Relaxed structures from a DFT study of these cases:
- interstitial F in Mo (Im-3m)
- a neutral Mo vacancy in Mo (Im-3m)
- F trapped at a vacancy in Mo (Im-3m)
- F migration by the interstitial mechanism in Mo (Im-3m)

They can include metastable forms, forms that only their symmetry keeps from distorting, and reference structures, such as a clean host or a free molecule. Many lattices were held, and may come from another functional. Learned potentials proposed many of the starting structures, and made any amorphous part.

A supercell (1 F and 108 Mo atoms), relaxed in r2SCAN:
109
Lattice="0 -9.4642 -9.4642 9.4642 -9.4642 0 -9.4642 -9.4642 0" pbc="T T T"
F -0.001 -26.815 -8.689
Mo -1.585 -23.649 -7.88
Mo 1.585 -23.649 -7.88
Mo -4.726 -20.507 -7.883
Mo -1.577 -20.5 -7.885
Mo 1.577 -20.5 -7.885
Mo 4.726 -20.507 -7.883
Mo -4.674 -17.351 -7.881
Mo -1.568 -17.351 -7.886
Mo 1.567 -17.351 -7.886
Mo 4.673 -17.351 -7.881
Mo -4.726 -14.196 -7.883
Mo -1.577 -14.202 -7.885
Mo 1.577 -14.203 -7.885
Mo 4.726 -14.195 -7.883
Mo -1.585 -11.054 -7.88
Mo 1.585 -11.054 -7.88
Mo -7.646 -17.351 -7.771
Mo 7.645 -17.351 -7.771
Mo 0 -22.074 -6.315
Mo -3.15 -18.933 -6.306
Mo 0 -18.929 -6.315
Mo 3.15 -18.933 -6.306
Mo -6.281 -15.768 -6.289
Mo -3.15 -15.77 -6.306
Mo 0 -15.774 -6.316
Mo 3.15 -15.77 -6.306
Mo 6.28 -15.768 -6.289
Mo -6.309 -12.626 -6.314
Mo -3.156 -12.612 -6.314
Mo 0 -12.629 -6.315
Mo 3.155 -12.612 -6.314
Mo 6.309 -12.626 -6.314
Mo -3.184 -9.471 -6.289
Mo 0 -9.49 -6.258
Mo 3.183 -9.47 -6.289
Mo 0 -6.284 -6.258
Mo -1.577 -20.511 -4.733
Mo 1.576 -20.512 -4.733
Mo -4.717 -17.351 -4.718
Mo -1.573 -17.351 -4.74
Mo 1.573 -17.351 -4.74
Mo 4.717 -17.351 -4.718
Mo -7.886 -14.199 -4.729
Mo -4.727 -14.188 -4.722
Mo -1.577 -14.191 -4.733
Mo 1.576 -14.191 -4.733
Mo 4.726 -14.189 -4.722
Mo 7.886 -14.199 -4.729
Mo -4.738 -11.05 -4.722
Mo -1.579 -11.039 -4.729
Mo 1.579 -11.039 -4.729
Mo 4.738 -11.05 -4.722
Mo -1.581 -7.887 -4.702
Mo 1.58 -7.887 -4.702
Mo -3.153 -18.93 -3.158
Mo 0 -18.929 -3.181
Mo 3.153 -18.93 -3.158
Mo -6.303 -15.775 -3.153
Mo -3.153 -15.773 -3.158
Mo 0 -15.774 -3.181
Mo 3.153 -15.773 -3.158
Mo 6.302 -15.775 -3.153
Mo -6.305 -12.625 -3.165
Mo -3.159 -12.613 -3.166
Mo 0 -12.604 -3.165
Mo 3.159 -12.614 -3.165
Mo 6.305 -12.625 -3.165
Mo -3.162 -9.463 -3.153
Mo 3.161 -9.463 -3.153
Mo 0 -3.169 -3.165
Mo 0 -9.459 -3.148
Mo 0 -6.315 -3.148
Mo -1.608 -17.351 -1.631
Mo 1.607 -17.351 -1.631
Mo -4.728 -14.196 -1.572
Mo -1.586 -14.166 -1.597
Mo 1.586 -14.166 -1.597
Mo 4.727 -14.196 -1.572
Mo -7.879 -11.072 -1.597
Mo 7.878 -11.072 -1.597
Mo -4.737 -11.042 -1.572
Mo -1.582 -11.036 -1.58
Mo 1.581 -11.036 -1.58
Mo 4.737 -11.042 -1.572
Mo -4.722 -7.887 -1.572
Mo -1.577 -7.887 -1.57
Mo 1.577 -7.887 -1.57
Mo 4.721 -7.887 -1.572
Mo -1.582 -4.738 -1.58
Mo 1.581 -4.738 -1.58
Mo 0 -15.525 -0.114
Mo 0 -0.249 -0.114
Mo 3.166 -15.766 -0.006
Mo -3.156 -12.613 -0.003
Mo 0 -12.558 -0.003
Mo 3.156 -12.613 -0.003
Mo -6.298 -9.472 -0.006
Mo -3.151 -9.465 -0.001
Mo 0 -9.453 -0.001
Mo 3.151 -9.465 -0.001
Mo 6.298 -9.472 -0.006
Mo -3.152 -6.309 -0.001
Mo 0 -6.321 -0.001
Mo 3.151 -6.309 -0.001
Mo 6.298 -6.302 -0.006
Mo -3.156 -3.161 -0.003
Mo 0 -3.216 -0.003
Mo 3.156 -3.162 -0.003

A supercell (1 F and 107 Mo atoms), relaxed in r2SCAN:
108
Lattice="0 -9.4642 -9.4642 9.4642 -9.4642 0 -9.4642 -9.4642 0" pbc="T T T"
Mo 0 -25.224 -9.441
Mo -6.293 -18.928 -9.439
Mo 6.293 -18.928 -9.439
Mo 0 -12.632 -9.441
Mo -1.58 -23.655 -7.883
Mo 1.579 -23.655 -7.883
Mo -4.723 -20.508 -7.883
Mo -1.578 -20.507 -7.884
Mo 1.578 -20.507 -7.884
Mo 4.723 -20.508 -7.883
Mo -7.886 -17.354 -7.895
Mo 7.886 -17.354 -7.895
Mo -4.723 -17.348 -7.882
Mo -1.578 -17.35 -7.884
Mo 1.578 -17.349 -7.884
Mo 4.724 -17.349 -7.883
Mo -4.732 -14.196 -7.883
Mo -1.579 -14.202 -7.883
Mo 1.579 -14.201 -7.883
Mo 4.732 -14.196 -7.883
Mo -1.578 -11.038 -7.894
Mo 1.578 -11.038 -7.895
Mo 0 -9.464 -6.352
Mo 0 -22.081 -6.306
Mo -3.154 -18.928 -6.306
Mo 0 -18.928 -6.33
Mo 3.154 -18.928 -6.306
Mo -6.32 -15.783 -6.325
Mo -3.162 -15.764 -6.306
Mo 0 -15.776 -6.305
Mo 3.163 -15.764 -6.305
Mo 6.321 -15.783 -6.324
Mo -6.301 -12.628 -6.306
Mo -3.144 -12.609 -6.325
Mo 0 -12.613 -6.313
Mo 3.144 -12.61 -6.325
Mo 6.302 -12.628 -6.306
Mo -3.151 -9.464 -6.311
Mo 3.151 -9.464 -6.311
Mo 0 -6.315 -6.314
Mo -1.575 -20.503 -4.727
Mo 1.575 -20.503 -4.727
Mo -4.732 -17.355 -4.732
Mo -1.575 -17.353 -4.727
Mo 1.576 -17.353 -4.726
Mo 4.732 -17.355 -4.732
Mo -7.892 -14.195 -4.732
Mo -4.732 -14.196 -4.73
Mo -1.573 -14.196 -4.732
Mo 1.572 -14.197 -4.732
Mo 4.732 -14.196 -4.73
Mo 7.892 -14.196 -4.732
Mo -4.732 -11.037 -4.732
Mo -1.576 -11.041 -4.731
Mo 1.577 -11.04 -4.732
Mo 4.732 -11.037 -4.732
Mo -1.577 -7.887 -4.732
Mo 1.577 -7.887 -4.732
Mo 0 -18.928 -3.242
Mo -6.304 -15.767 -3.167
Mo 6.304 -15.768 -3.167
Mo -3.161 -12.625 -3.167
Mo 0 -12.619 -3.158
Mo 3.16 -12.625 -3.167
Mo -3.154 -9.464 -3.157
Mo 0 -9.464 -3.169
Mo 3.154 -9.464 -3.157
Mo 0 -6.309 -3.158
Mo -3.145 -15.782 -3.144
Mo 0 -15.774 -3.143
Mo 3.145 -15.782 -3.144
Mo -6.319 -12.611 -3.144
Mo 6.319 -12.611 -3.145
Mo -6.307 -9.464 -3.145
Mo 6.307 -9.464 -3.145
Mo 0 -3.154 -3.143
Mo -4.732 -14.196 -1.569
Mo -1.578 -14.19 -1.579
Mo 1.578 -14.19 -1.579
Mo 4.732 -14.196 -1.569
Mo -4.72 -11.043 -1.578
Mo -1.576 -11.04 -1.578
Mo 1.576 -11.041 -1.578
Mo 4.72 -11.043 -1.578
Mo -4.721 -7.886 -1.578
Mo -1.575 -7.887 -1.578
Mo 1.576 -7.887 -1.578
Mo 4.721 -7.886 -1.578
Mo -1.578 -4.738 -1.579
Mo 1.578 -4.738 -1.579
Mo -1.62 -17.319 -1.538
Mo 1.62 -17.32 -1.538
Mo -7.844 -11.074 -1.539
Mo 7.843 -11.074 -1.539
F 0.001 -18.925 -1.07
Mo -3.149 -15.78 -0.005
Mo 3.149 -15.78 -0.005
Mo -6.315 -12.612 -0.005
Mo -3.158 -12.623 -0.004
Mo 0 -12.618 0
Mo 3.158 -12.623 -0.004
Mo 6.315 -12.612 -0.005
Mo -3.155 -9.464 0
Mo 0 -9.464 -0.009
Mo 3.154 -9.464 0
Mo -3.159 -6.306 -0.003
Mo 0 -6.31 0
Mo 3.159 -6.305 -0.004
